Relaxed structures from a DFT study of Sb substituting for Si at the Σ11 (113)[1-10] symmetric tilt grain boundary in fluorite NiSi2

They can include metastable forms and reference structures, such as a clean host or a free molecule. Learned potentials proposed many of the starting structures, and made any amorphous part.

A periodic cell (Ni42SbSi83), relaxed in r2SCAN with the first 21 atoms held:
126
Lattice="5.7128 -6.3158 0 5.7128 6.3158 0 0 0 23.3645" pbc="T T T"
Si 3.197 -3.366 0
Si 7.006 -3.366 0
Si 5.135 -1.866 0
Si 8.944 -1.866 0
Ni 1.745 0.496 0
Ni 5.553 0.496 0
Ni 9.362 0.496 0
Si 5.102 2.95 0
Si 7.039 4.45 0
Si 3.672 -0.09 1.33
Si 7.48 -0.09 1.33
Si 11.289 -0.09 1.33
Ni 3.865 -2.356 1.942
Ni 7.674 -2.356 1.942
Ni 5.769 3.96 1.942
Ni 3.865 -2.356 21.422
Ni 7.674 -2.356 21.422
Ni 5.769 3.96 21.422
Si 3.672 -0.09 22.034
Si 7.48 -0.09 22.034
Si 11.289 -0.09 22.034
Si 1.862 1.627 2.085
Si 5.674 1.627 2.087
Si 9.477 1.626 2.084
Si 5.742 -2.868 3.058
Si 3.838 3.447 3.057
Si 7.647 3.446 3.058
Ni 5.687 -5.222 3.342
Ni 3.789 1.092 3.342
Ni 7.598 1.097 3.354
Si 7.614 -1.17 3.85
Si 3.805 -1.175 3.857
Si 5.711 5.142 3.855
Si 1.887 0.55 4.558
Si 5.697 0.556 4.569
Si 9.509 0.554 4.575
Ni 1.905 -1.7 5.133
Ni 5.715 -1.695 5.131
Ni 9.523 -1.699 5.128
Si 5.693 -4.006 5.339
Si 3.797 2.307 5.338
Si 7.607 2.309 5.354
Si 3.812 -2.266 6.322
Si 7.62 -2.248 6.307
Si 5.713 4.053 6.321
Ni 1.886 1.747 6.514
Ni 5.696 1.75 6.539
Ni 9.515 1.751 6.546
Si 1.904 -0.507 7.093
Si 5.709 -0.502 7.093
Si 9.526 -0.502 7.089
Si 5.712 -5.092 7.824
Si 3.788 1.205 7.795
Si 7.61 1.237 7.816
Ni 3.811 -1.063 8.312
Ni 7.627 -1.019 8.305
Ni 5.71 5.262 8.305
Si 3.8 -3.411 8.645
Si 7.592 -3.363 8.55
Si 5.698 2.907 8.624
Si 1.894 -1.563 9.564
Si 9.531 -1.603 9.569
Si 5.739 -1.546 9.569
Ni 5.749 -3.877 9.737
Ni 3.736 2.414 9.676
Ni 7.584 2.393 9.769
Si 5.709 -6.209 10.335
Si 7.685 0.085 10.349
Si 3.853 0.162 10.321
Si 2.601 -2.804 11.625
Si 5.004 -2.798 11.625
Si 6.248 1.909 11.636
Ni 9.598 -0.595 11.712
Ni 1.967 -0.506 11.677
Ni 5.712 -0.395 11.662
Sb 1.928 2.031 11.67
Si 4.361 3.349 11.689
Si 9.589 1.552 12.45
Si 0.079 -0.005 13.013
Si 7.613 -0.024 12.976
Si 3.862 0.147 13.035
Ni 7.658 2.302 13.544
Ni 5.677 -3.953 13.626
Si 5.694 -1.61 13.743
Ni 3.75 2.371 13.693
Si 9.526 -1.669 13.816
Si 1.949 -1.64 13.757
Si 5.729 2.85 14.71
Si 3.791 -3.44 14.79
Si 7.578 -3.416 14.784
Ni 3.814 -1.116 15.042
Ni 7.599 -1.071 15.03
Ni 5.746 5.199 15.033
Si 7.597 1.177 15.549
Si 5.733 -5.159 15.556
Si 3.792 1.161 15.568
Si 9.529 -0.557 16.242
Si 1.917 -0.545 16.27
Si 5.705 -0.54 16.265
Ni 1.888 1.713 16.843
Ni 5.705 1.716 16.813
Ni 9.514 1.7 16.806
Si 7.614 -2.286 17.044
Si 5.722 4.014 17.036
Si 3.816 -2.297 17.064
Si 5.696 -4.035 18.021
Si 3.802 2.286 18.011
Si 7.607 2.277 18.012
Ni 1.911 -1.731 18.232
Ni 5.717 -1.722 18.233
Ni 9.525 -1.72 18.216
Si 1.891 0.524 18.805
Si 5.702 0.531 18.793
Si 9.509 0.527 18.793
Si 3.808 -1.185 19.511
Si 7.618 -1.187 19.506
Si 5.711 5.124 19.5
Ni 5.688 -5.237 20.018
Ni 3.792 1.085 20.013
Ni 7.599 1.083 20.012
Si 5.741 -2.884 20.309
Si 3.837 3.437 20.299
Si 7.646 3.431 20.31
Si 1.864 1.624 21.274
Si 5.674 1.624 21.274
Si 9.479 1.624 21.276

A periodic cell (Ni42SbSi83), relaxed in r2SCAN with the first 21 atoms held:
126
Lattice="5.7128 -6.3158 0 5.7128 6.3158 0 0 0 23.3645" pbc="T T T"
Si 3.197 -3.366 0
Si 7.006 -3.366 0
Si 5.135 -1.866 0
Si 8.944 -1.866 0
Ni 1.745 0.496 0
Ni 5.553 0.496 0
Ni 9.362 0.496 0
Si 5.102 2.95 0
Si 7.039 4.45 0
Si 3.672 -0.09 1.33
Si 7.48 -0.09 1.33
Si 11.289 -0.09 1.33
Ni 3.865 -2.356 1.942
Ni 7.674 -2.356 1.942
Ni 5.769 3.96 1.942
Ni 3.865 -2.356 21.422
Ni 7.674 -2.356 21.422
Ni 5.769 3.96 21.422
Si 3.672 -0.09 22.034
Si 7.48 -0.09 22.034
Si 11.289 -0.09 22.034
Si 1.863 1.629 2.08
Si 5.67 1.629 2.077
Si 9.475 1.628 2.08
Si 3.839 3.448 3.047
Si 7.646 3.449 3.048
Si 5.742 -2.862 3.05
Ni 5.686 -5.217 3.334
Ni 3.791 1.094 3.331
Ni 7.585 1.096 3.335
Si 3.806 -1.169 3.848
Si 7.61 -1.168 3.845
Si 5.708 5.15 3.845
Si 1.889 0.555 4.54
Si 9.496 0.556 4.545
Si 5.692 0.554 4.56
Ni 1.902 -1.691 5.118
Ni 5.714 -1.691 5.13
Ni 9.522 -1.69 5.116
Si 5.688 -3.996 5.317
Si 3.799 2.315 5.318
Si 7.579 2.316 5.323
Si 3.803 -2.244 6.309
Si 7.624 -2.243 6.306
Si 5.71 4.042 6.292
Ni 5.686 1.745 6.526
Ni 1.903 1.759 6.487
Ni 9.475 1.764 6.492
Si 1.899 -0.492 7.07
Si 5.708 -0.503 7.094
Si 9.511 -0.488 7.07
Si 5.69 -5.063 7.691
Si 3.784 1.228 7.801
Si 7.6 1.23 7.793
Ni 3.805 -1.024 8.308
Ni 7.626 -1.021 8.309
Ni 5.696 5.231 8.254
Si 3.741 -3.389 8.58
Si 7.623 -3.377 8.556
Si 5.665 2.891 8.608
Si 1.956 -1.629 9.519
Ni 5.686 -3.77 9.569
Si 9.489 -1.647 9.565
Si 5.736 -1.521 9.598
Ni 7.551 2.372 9.744
Ni 3.728 2.364 9.754
Sb 5.792 -6.077 10.386
Si 3.916 0.116 10.361
Si 7.715 0.097 10.356
Si 6.121 -3.041 11.666
Ni 5.83 -0.458 11.71
Si 6.232 1.897 11.675
Si 4.376 3.399 11.704
Si 8.129 3.464 11.655
Ni 2.11 -0.504 11.755
Ni 9.575 -0.497 11.802
Si 2.451 1.906 11.757
Si 9.64 1.823 12.391
Si 7.674 0.058 13.046
Si 3.947 0.113 13.057
Si 0.116 0.075 13.162
Ni 7.602 2.332 13.621
Ni 5.659 -3.965 13.725
Ni 3.757 2.365 13.662
Si 1.931 -1.63 13.822
Si 5.747 -1.63 13.783
Si 9.548 -1.642 13.846
Si 3.773 -3.424 14.812
Si 7.602 -3.426 14.783
Si 5.701 2.865 14.762
Ni 3.824 -1.097 15.055
Ni 7.624 -1.074 15.062
Ni 5.734 5.197 15.107
Si 5.728 -5.157 15.629
Si 3.807 1.175 15.572
Si 7.603 1.18 15.579
Si 1.927 -0.538 16.296
Si 5.718 -0.541 16.28
Si 9.525 -0.542 16.289
Ni 5.704 1.709 16.839
Ni 9.506 1.716 16.836
Ni 1.908 1.716 16.855
Si 3.821 -2.285 17.078
Si 7.627 -2.291 17.064
Si 5.724 4.005 17.084
Si 5.705 -4.029 18.035
Si 3.805 2.291 18.031
Si 7.604 2.286 18.031
Ni 5.725 -1.723 18.243
Ni 9.528 -1.719 18.246
Ni 1.919 -1.724 18.251
Si 1.897 0.528 18.819
Si 5.704 0.527 18.808
Si 9.509 0.531 18.812
Si 3.815 -1.182 19.519
Si 7.619 -1.184 19.516
Si 5.716 5.132 19.514
Ni 5.695 -5.233 20.024
Ni 3.797 1.085 20.023
Ni 7.599 1.084 20.022
Si 5.743 -2.883 20.319
Si 3.838 3.433 20.318
Si 7.648 3.431 20.322
Si 1.868 1.626 21.279
Si 5.677 1.627 21.28
Si 9.482 1.626 21.28

A periodic cell (Ni42SbSi83), relaxed in r2SCAN with the first 21 atoms held:
126
Lattice="5.7128 -6.3158 0 5.7128 6.3158 0 0 0 23.3645" pbc="T T T"
Si 3.197 -3.366 0
Si 7.006 -3.366 0
Si 5.135 -1.866 0
Si 8.944 -1.866 0
Ni 1.745 0.496 0
Ni 5.553 0.496 0
Ni 9.362 0.496 0
Si 5.102 2.95 0
Si 7.039 4.45 0
Si 3.672 -0.09 1.33
Si 7.48 -0.09 1.33
Si 11.289 -0.09 1.33
Ni 3.865 -2.356 1.942
Ni 7.674 -2.356 1.942
Ni 5.769 3.96 1.942
Ni 3.865 -2.356 21.422
Ni 7.674 -2.356 21.422
Ni 5.769 3.96 21.422
Si 3.672 -0.09 22.034
Si 7.48 -0.09 22.034
Si 11.289 -0.09 22.034
Si 1.865 1.626 2.085
Si 5.672 1.626 2.085
Si 9.483 1.627 2.085
Si 5.742 -2.879 3.051
Si 3.838 3.439 3.053
Si 7.647 3.44 3.055
Ni 5.694 -5.231 3.341
Ni 3.786 1.087 3.343
Ni 7.598 1.088 3.34
Si 3.806 -1.18 3.854
Si 7.617 -1.179 3.854
Si 5.716 5.134 3.856
Si 1.89 0.539 4.561
Si 5.699 0.538 4.555
Si 9.508 0.541 4.556
Ni 1.913 -1.711 5.136
Ni 5.714 -1.712 5.123
Ni 9.529 -1.71 5.128
Si 5.7 -4.019 5.337
Si 3.792 2.298 5.337
Si 7.606 2.296 5.337
Si 3.817 -2.28 6.319
Si 7.619 -2.282 6.3
Si 5.72 4.036 6.315
Ni 1.889 1.729 6.524
Ni 5.698 1.729 6.512
Ni 9.514 1.728 6.523
Si 1.907 -0.524 7.101
Si 5.699 -0.52 7.083
Si 9.527 -0.519 7.082
Si 5.709 -5.12 7.808
Si 3.8 1.186 7.787
Si 7.609 1.206 7.789
Ni 3.811 -1.076 8.321
Ni 7.598 -1.058 8.274
Ni 5.724 5.241 8.319
Si 3.795 -3.428 8.604
Si 7.584 -3.415 8.598
Si 5.703 2.872 8.592
Si 9.515 -1.59 9.488
Si 1.931 -1.623 9.587
Si 5.742 -1.628 9.57
Ni 5.674 -3.944 9.726
Ni 3.746 2.351 9.686
Ni 7.6 2.354 9.722
Si 7.786 0.045 10.302
Si 0.145 0.122 10.339
Si 3.953 0.087 10.348
Si 4.425 -4.394 11.684
Si 6.371 -2.95 11.681
Ni 5.897 -0.575 11.683
Ni 2.068 -0.505 11.683
Ni 9.672 -0.373 11.683
Si 6.563 1.652 11.685
Si 2.497 1.839 11.684
Sb 4.738 3.412 11.681
Si 8.278 3.398 11.683
Si 0.144 0.121 13.028
Si 3.953 0.087 13.02
Si 7.786 0.044 13.065
Ni 5.676 -3.946 13.639
Ni 7.601 2.352 13.644
Ni 3.749 2.349 13.678
Si 1.931 -1.626 13.778
Si 5.742 -1.63 13.795
Si 9.516 -1.594 13.878
Si 3.798 -3.43 14.761
Si 7.587 -3.416 14.768
Si 5.705 2.871 14.774
Ni 3.811 -1.079 15.044
Ni 5.724 5.238 15.046
Ni 7.598 -1.061 15.091
Si 5.71 -5.123 15.557
Si 3.801 1.183 15.579
Si 7.61 1.203 15.578
Si 1.907 -0.524 16.264
Si 5.699 -0.521 16.282
Si 9.527 -0.52 16.283
Ni 1.889 1.727 16.84
Ni 9.514 1.726 16.842
Ni 5.698 1.727 16.853
Si 3.818 -2.283 17.047
Si 7.619 -2.285 17.066
Si 5.721 4.034 17.05
Si 5.7 -4.019 18.027
Si 3.792 2.298 18.027
Si 7.607 2.296 18.027
Ni 1.914 -1.711 18.229
Ni 5.715 -1.712 18.242
Ni 9.529 -1.711 18.237
Si 1.891 0.537 18.804
Si 5.7 0.537 18.811
Si 9.509 0.54 18.809
Si 3.806 -1.179 19.51
Si 7.617 -1.178 19.511
Si 5.715 5.135 19.509
Ni 5.695 -5.23 20.024
Ni 3.787 1.088 20.023
Ni 7.598 1.089 20.026
Si 5.741 -2.88 20.312
Si 3.838 3.438 20.311
Si 7.646 3.44 20.308
Si 1.865 1.627 21.279
Si 5.673 1.627 21.279
Si 9.484 1.628 21.279

A periodic cell (Ni42SbSi83), relaxed in r2SCAN with the first 21 atoms held:
126
Lattice="5.7128 -6.3158 0 5.7128 6.3158 0 0 0 23.3645" pbc="T T T"
Si 3.197 -3.366 0
Si 7.006 -3.366 0
Si 5.135 -1.866 0
Si 8.944 -1.866 0
Ni 1.745 0.496 0
Ni 5.553 0.496 0
Ni 9.362 0.496 0
Si 5.102 2.95 0
Si 7.039 4.45 0
Si 3.672 -0.09 1.33
Si 7.48 -0.09 1.33
Si 11.289 -0.09 1.33
Ni 3.865 -2.356 1.942
Ni 7.674 -2.356 1.942
Ni 5.769 3.96 1.942
Ni 3.865 -2.356 21.422
Ni 7.674 -2.356 21.422
Ni 5.769 3.96 21.422
Si 3.672 -0.09 22.034
Si 7.48 -0.09 22.034
Si 11.289 -0.09 22.034
Si 1.863 1.626 2.085
Si 5.67 1.626 2.082
Si 9.481 1.625 2.082
Si 5.741 -2.876 3.056
Si 3.839 3.439 3.055
Si 7.646 3.44 3.053
Ni 5.689 -5.227 3.343
Ni 3.787 1.087 3.341
Ni 7.594 1.085 3.333
Si 7.617 -1.176 3.845
Si 3.807 -1.179 3.854
Si 5.716 5.138 3.853
Si 1.888 0.533 4.55
Si 5.698 0.542 4.556
Si 9.501 0.542 4.554
Ni 1.91 -1.71 5.134
Ni 5.711 -1.706 5.136
Ni 9.536 -1.707 5.133
Si 5.687 -4.022 5.341
Si 3.799 2.293 5.338
Si 7.597 2.297 5.322
Si 3.808 -2.275 6.322
Si 7.624 -2.251 6.268
Si 5.723 4.045 6.321
Ni 1.888 1.704 6.495
Ni 5.714 1.731 6.516
Ni 9.479 1.73 6.512
Si 1.909 -0.526 7.107
Si 5.725 -0.53 7.108
Si 9.514 -0.53 7.102
Si 5.606 -5.157 7.799
Si 3.886 1.153 7.806
Si 7.602 1.225 7.821
Ni 3.813 -1.078 8.334
Ni 5.729 5.244 8.333
Ni 7.627 -1.002 8.357
Si 3.726 -3.419 8.593
Si 5.719 2.903 8.589
Sb 7.591 -3.463 8.728
Si 1.93 -1.594 9.609
Si 5.684 -1.564 9.66
Si 9.618 -1.565 9.663
Ni 5.493 -3.992 9.805
Ni 3.928 2.316 9.824
Ni 7.55 2.38 9.763
Si 0.102 0.09 10.395
Si 3.935 0.075 10.402
Si 7.738 0.115 10.397
Si 6.309 -2.972 11.701
Ni 2.047 -0.474 11.709
Ni 5.865 -0.491 11.74
Ni 9.658 -0.48 11.748
Si 6.279 1.877 11.713
Si 8.196 3.402 11.707
Si 4.333 -4.437 11.782
Si 2.519 1.875 11.775
Si 4.441 3.404 11.755
Si 0.131 0.104 13.05
Si 3.941 0.095 13.055
Si 7.737 0.1 13.054
Ni 5.656 -3.95 13.661
Ni 3.759 2.367 13.677
Ni 7.562 2.365 13.654
Si 1.937 -1.614 13.802
Si 5.751 -1.625 13.809
Si 9.554 -1.612 13.828
Si 3.778 -3.426 14.772
Si 7.587 -3.424 14.772
Si 5.691 2.89 14.78
Ni 3.822 -1.077 15.057
Ni 7.631 -1.076 15.066
Ni 5.734 5.242 15.061
Si 5.71 -5.125 15.576
Si 3.808 1.187 15.585
Si 7.613 1.193 15.573
Si 1.916 -0.525 16.279
Si 5.721 -0.526 16.276
Si 9.533 -0.524 16.279
Ni 1.893 1.726 16.846
Ni 9.511 1.725 16.845
Ni 5.704 1.724 16.851
Si 3.819 -2.283 17.056
Si 7.628 -2.284 17.061
Si 5.726 4.032 17.06
Si 5.702 -4.02 18.029
Si 3.797 2.297 18.029
Si 7.608 2.295 18.031
Ni 1.916 -1.712 18.239
Ni 5.722 -1.713 18.238
Ni 9.533 -1.712 18.238
Si 1.892 0.537 18.81
Si 5.702 0.536 18.812
Si 9.509 0.538 18.81
Si 3.813 -1.179 19.512
Si 7.621 -1.18 19.511
Si 5.717 5.137 19.511
Ni 5.695 -5.228 20.024
Ni 3.79 1.088 20.024
Ni 7.6 1.087 20.026
Si 5.742 -2.878 20.313
Si 3.839 3.438 20.313
Si 7.647 3.438 20.313
Si 1.866 1.627 21.28
Si 5.674 1.627 21.279
Si 9.484 1.627 21.28

A periodic cell (Ni42SbSi83), relaxed in r2SCAN with the first 21 atoms held:
126
Lattice="5.7128 -6.3158 0 5.7128 6.3158 0 0 0 23.3645" pbc="T T T"
Si 3.197 -3.366 0
Si 7.006 -3.366 0
Si 5.135 -1.866 0
Si 8.944 -1.866 0
Ni 1.745 0.496 0
Ni 5.553 0.496 0
Ni 9.362 0.496 0
Si 5.102 2.95 0
Si 7.039 4.45 0
Si 3.672 -0.09 1.33
Si 7.48 -0.09 1.33
Si 11.289 -0.09 1.33
Ni 3.865 -2.356 1.942
Ni 7.674 -2.356 1.942
Ni 5.769 3.96 1.942
Ni 3.865 -2.356 21.422
Ni 7.674 -2.356 21.422
Ni 5.769 3.96 21.422
Si 3.672 -0.09 22.034
Si 7.48 -0.09 22.034
Si 11.289 -0.09 22.034
Si 1.862 1.626 2.084
Si 5.671 1.627 2.084
Si 9.48 1.627 2.083
Si 5.742 -2.877 3.052
Si 3.838 3.44 3.051
Si 7.646 3.441 3.053
Ni 5.689 -5.228 3.343
Ni 3.785 1.087 3.341
Ni 7.595 1.088 3.34
Si 3.807 -1.179 3.851
Si 7.616 -1.179 3.852
Si 5.715 5.137 3.853
Si 1.886 0.542 4.557
Si 5.697 0.54 4.554
Si 9.503 0.548 4.558
Ni 1.912 -1.707 5.13
Ni 5.715 -1.71 5.124
Ni 9.528 -1.71 5.123
Si 5.695 -4.014 5.336
Si 3.789 2.3 5.331
Si 7.596 2.303 5.332
Si 3.815 -2.266 6.323
Si 7.62 -2.275 6.315
Si 5.72 4.041 6.319
Ni 1.887 1.732 6.517
Ni 5.69 1.73 6.51
Ni 9.5 1.754 6.52
Si 9.523 -0.487 7.039
Si 1.933 -0.515 7.086
Si 5.689 -0.515 7.077
Si 5.692 -5.1 7.805
Si 3.796 1.187 7.793
Si 7.607 1.227 7.808
Ni 3.823 -1.071 8.33
Ni 7.559 -1.03 8.275
Ni 5.791 5.274 8.292
Si 7.558 -3.47 8.596
Si 3.773 -3.419 8.616
Si 5.704 2.831 8.583
Si 1.946 -1.586 9.602
Si 5.738 -1.606 9.597
Ni 5.646 -3.93 9.744
Sb 9.552 -1.6 9.689
Ni 3.742 2.249 9.763
Ni 7.56 2.408 9.751
Si 3.942 0.047 10.389
Si 0.212 0.184 10.409
Si 7.639 0.178 10.361
Si 4.384 -4.349 11.717
Si 6.347 -2.926 11.696
Ni 2.061 -0.484 11.726
Ni 5.869 -0.525 11.721
Si 6.39 1.83 11.739
Si 2.462 1.85 11.733
Si 8.229 3.434 11.706
Ni 9.658 -0.303 11.819
Si 4.507 3.154 11.789
Si 3.947 0.089 13.048
Si 0.134 0.12 13.07
Si 7.744 0.108 13.076
Ni 5.664 -3.933 13.654
Ni 3.726 2.337 13.693
Ni 7.569 2.388 13.662
Si 1.937 -1.606 13.815
Si 5.756 -1.615 13.81
Si 9.566 -1.621 13.789
Si 3.785 -3.423 14.77
Si 7.576 -3.416 14.784
Si 5.677 2.885 14.771
Ni 3.828 -1.076 15.063
Ni 7.633 -1.069 15.071
Ni 5.731 5.234 15.066
Si 5.705 -5.124 15.565
Si 3.798 1.181 15.6
Si 7.617 1.198 15.57
Si 1.914 -0.526 16.28
Si 5.723 -0.525 16.282
Si 9.533 -0.526 16.273
Ni 5.703 1.724 16.848
Ni 9.512 1.725 16.845
Ni 1.882 1.724 16.852
Si 3.821 -2.285 17.058
Si 7.626 -2.282 17.062
Si 5.724 4.03 17.06
Si 5.696 -4.019 18.033
Si 3.794 2.296 18.027
Si 7.607 2.297 18.028
Ni 1.917 -1.713 18.24
Ni 5.722 -1.712 18.243
Ni 9.532 -1.714 18.238
Si 1.889 0.536 18.813
Si 5.702 0.537 18.811
Si 9.509 0.536 18.807
Si 3.811 -1.178 19.512
Si 7.621 -1.179 19.512
Si 5.716 5.135 19.51
Ni 5.692 -5.23 20.027
Ni 3.789 1.089 20.023
Ni 7.599 1.088 20.024
Si 5.742 -2.88 20.314
Si 3.839 3.438 20.313
Si 7.647 3.437 20.313
Si 1.865 1.627 21.279
Si 5.674 1.627 21.279
Si 9.482 1.627 21.28

A slab (Ni42SbSi83), relaxed in r2SCAN with the first 21 atoms held:
126
Lattice="5.7128 -6.3158 0 5.7128 6.3158 0 0 0 35.05" pbc="T T F"
Ni 3.911 -2.376 16.39
Ni 7.72 -2.376 16.39
Ni 5.816 3.94 16.39
Si 3.719 -0.104 16.989
Si 7.528 -0.104 16.989
Si 5.624 6.212 16.989
Si 3.239 -3.394 18.323
Si 7.047 -3.394 18.323
Si 5.179 -1.893 18.329
Si 8.988 -1.893 18.329
Ni 1.791 0.472 18.328
Ni 5.599 0.472 18.328
Ni 9.408 0.472 18.328
Si 5.143 2.922 18.323
Si 7.084 4.423 18.329
Si 3.718 -0.099 19.673
Si 7.527 -0.099 19.673
Si 5.623 6.217 19.673
Ni 3.9 -2.373 20.252
Ni 7.709 -2.373 20.252
Ni 5.804 3.943 20.252
Si 5.752 -2.816 6.495
Si 3.848 3.499 6.495
Si 7.657 3.499 6.495
Ni 1.945 -0.484 6.907
Ni 5.752 -0.484 6.907
Ni 9.561 -0.484 6.907
Si 1.938 1.874 7.083
Si 5.747 1.874 7.083
Si 9.555 1.874 7.083
Si 5.753 -6.231 7.937
Si 3.849 0.085 7.938
Si 7.657 0.085 7.938
Ni 5.748 -3.959 8.575
Ni 3.844 2.357 8.575
Ni 7.652 2.357 8.575
Si 1.942 -1.661 8.81
Si 5.75 -1.661 8.809
Si 9.559 -1.661 8.81
Si 3.844 -3.407 9.694
Si 7.652 -3.407 9.694
Si 5.748 2.909 9.694
Ni 3.847 -1.091 10.036
Ni 7.655 -1.091 10.036
Ni 5.751 5.225 10.036
Si 5.744 -5.144 10.488
Si 3.839 1.172 10.488
Si 7.648 1.172 10.488
Si 1.942 -0.553 11.231
Si 5.751 -0.553 11.231
Si 9.56 -0.553 11.231
Ni 1.933 1.723 11.745
Ni 5.741 1.723 11.745
Ni 9.55 1.723 11.745
Si 3.852 -2.286 12.03
Si 7.66 -2.287 12.03
Si 5.756 4.029 12.03
Si 5.741 -4.033 12.957
Si 3.837 2.283 12.956
Si 7.646 2.283 12.956
Ni 1.947 -1.726 13.212
Ni 5.756 -1.726 13.213
Ni 9.565 -1.726 13.212
Si 1.933 0.532 13.732
Si 5.742 0.533 13.732
Si 9.55 0.532 13.732
Si 3.848 -1.197 14.478
Si 7.657 -1.197 14.478
Si 5.752 5.118 14.478
Ni 5.735 -5.24 14.96
Ni 3.831 1.076 14.959
Ni 7.64 1.075 14.96
Si 5.788 -2.892 15.271
Si 3.884 3.423 15.271
Si 7.692 3.423 15.27
Si 1.907 1.607 16.232
Si 5.715 1.607 16.232
Si 9.523 1.607 16.232
Si 1.897 1.612 20.422
Si 5.704 1.612 20.424
Si 9.512 1.612 20.422
Si 5.776 -2.886 21.375
Si 3.873 3.43 21.382
Si 7.677 3.429 21.382
Ni 5.724 -5.227 21.694
Ni 3.818 1.089 21.704
Ni 7.63 1.089 21.704
Si 3.827 -1.189 22.165
Si 7.646 -1.189 22.165
Si 5.736 5.126 22.164
Si 1.916 0.543 22.934
Si 5.73 0.549 22.937
Si 9.544 0.543 22.934
Ni 1.921 -1.716 23.426
Ni 5.738 -1.716 23.412
Ni 9.557 -1.716 23.426
Si 5.725 -4.018 23.701
Si 3.823 2.299 23.711
Si 7.629 2.298 23.712
Si 3.833 -2.272 24.604
Si 7.644 -2.272 24.603
Si 5.739 4.049 24.637
Ni 1.911 1.751 24.912
Ni 5.726 1.763 24.927
Ni 9.54 1.751 24.912
Si 1.917 -0.531 25.405
Si 5.737 -0.528 25.386
Si 9.558 -0.531 25.405
Si 5.728 -5.107 26.169
Si 3.823 1.198 26.169
Si 7.634 1.198 26.168
Ni 3.83 -1.068 26.515
Ni 7.645 -1.067 26.514
Ni 5.738 5.242 26.568
Si 3.829 -3.362 27.013
Si 7.641 -3.361 27.012
Si 5.735 2.935 27.066
Si 1.987 -1.628 27.94
Si 9.48 -1.625 27.942
Ni 5.735 -3.848 28.044
Si 5.734 -1.53 27.951
Ni 3.811 2.366 28.07
Ni 7.658 2.364 28.07
Si 3.846 0.091 28.561
Si 7.628 0.09 28.561
Sb 5.739 -6.258 28.895

A slab (Ni42SbSi83), relaxed in r2SCAN with the first 21 atoms held:
126
Lattice="5.7128 -6.3158 0 5.7128 6.3158 0 0 0 35.05" pbc="T T F"
Ni 3.911 -2.376 16.39
Ni 7.72 -2.376 16.39
Ni 5.816 3.94 16.39
Si 3.719 -0.104 16.989
Si 7.528 -0.104 16.989
Si 5.624 6.212 16.989
Si 3.239 -3.394 18.323
Si 7.047 -3.394 18.323
Si 5.179 -1.893 18.329
Si 8.988 -1.893 18.329
Ni 1.791 0.472 18.328
Ni 5.599 0.472 18.328
Ni 9.408 0.472 18.328
Si 5.143 2.922 18.323
Si 7.084 4.423 18.329
Si 3.718 -0.099 19.673
Si 7.527 -0.099 19.673
Si 5.623 6.217 19.673
Ni 3.9 -2.373 20.252
Ni 7.709 -2.373 20.252
Ni 5.804 3.943 20.252
Si 5.749 -2.818 6.495
Si 3.845 3.498 6.495
Si 7.653 3.498 6.496
Ni 1.941 -0.485 6.908
Ni 5.75 -0.485 6.907
Ni 9.558 -0.485 6.908
Si 1.936 1.872 7.083
Si 5.744 1.872 7.083
Si 9.553 1.872 7.083
Si 5.75 -6.232 7.938
Si 3.846 0.084 7.938
Si 7.654 0.084 7.938
Ni 5.745 -3.96 8.575
Ni 3.841 2.356 8.575
Ni 7.65 2.356 8.575
Si 1.939 -1.662 8.81
Si 5.748 -1.663 8.81
Si 9.556 -1.662 8.81
Si 3.841 -3.408 9.694
Si 7.65 -3.408 9.694
Si 5.745 2.908 9.694
Ni 3.845 -1.092 10.037
Ni 7.653 -1.092 10.037
Ni 5.749 5.224 10.037
Si 5.741 -5.145 10.488
Si 3.837 1.171 10.488
Si 7.646 1.171 10.489
Si 1.94 -0.554 11.231
Si 5.749 -0.554 11.232
Si 9.557 -0.553 11.231
Ni 1.93 1.722 11.745
Ni 5.739 1.721 11.745
Ni 9.548 1.722 11.746
Si 3.85 -2.288 12.03
Si 7.658 -2.288 12.03
Si 5.754 4.028 12.03
Si 5.739 -4.034 12.957
Si 3.835 2.282 12.956
Si 7.643 2.282 12.956
Ni 1.945 -1.727 13.212
Ni 5.754 -1.727 13.213
Ni 9.562 -1.727 13.212
Si 1.932 0.531 13.732
Si 5.741 0.531 13.733
Si 9.55 0.531 13.732
Si 3.846 -1.198 14.478
Si 7.655 -1.198 14.478
Si 5.75 5.117 14.478
Ni 5.735 -5.241 14.959
Ni 3.83 1.075 14.959
Ni 7.639 1.075 14.959
Si 5.787 -2.894 15.27
Si 3.883 3.422 15.27
Si 7.691 3.422 15.269
Si 1.905 1.608 16.232
Si 5.714 1.607 16.232
Si 9.522 1.607 16.232
Si 1.892 1.614 20.431
Si 5.707 1.612 20.424
Si 9.514 1.613 20.428
Si 5.776 -2.909 21.363
Si 3.872 3.422 21.387
Si 7.675 3.424 21.387
Ni 5.72 -5.236 21.703
Ni 3.819 1.081 21.687
Ni 7.632 1.087 21.702
Si 3.818 -1.191 22.165
Si 7.654 -1.192 22.167
Si 5.738 5.118 22.175
Si 1.921 0.53 22.927
Si 5.727 0.534 22.924
Si 9.541 0.535 22.946
Ni 1.918 -1.725 23.436
Ni 5.742 -1.738 23.37
Ni 9.562 -1.722 23.438
Si 5.722 -4.038 23.728
Si 3.816 2.292 23.696
Si 7.623 2.289 23.715
Si 3.852 -2.296 24.564
Si 7.633 -2.301 24.58
Si 5.74 4.046 24.669
Ni 1.921 1.727 24.889
Ni 5.703 1.75 24.895
Ni 9.53 1.726 24.932
Si 1.902 -0.541 25.443
Si 5.74 -0.534 25.351
Si 9.595 -0.543 25.443
Si 3.808 1.165 26.167
Si 7.59 1.197 26.154
Si 5.754 -5.137 26.264
Ni 3.875 -1.113 26.481
Ni 7.623 -1.07 26.455
Ni 5.748 5.21 26.64
Si 3.781 -3.357 26.959
Si 7.636 -3.357 26.986
Si 5.715 2.9 27.062
Si 9.471 -1.664 27.86
Si 1.997 -1.624 27.877
Ni 5.689 -3.733 28.03
Si 5.72 -1.455 28.057
Ni 3.769 2.314 28.061
Ni 7.649 2.334 28.086
Si 7.714 0.006 28.526
Si 3.744 0.04 28.555
Sb 9.592 1.844 29.569
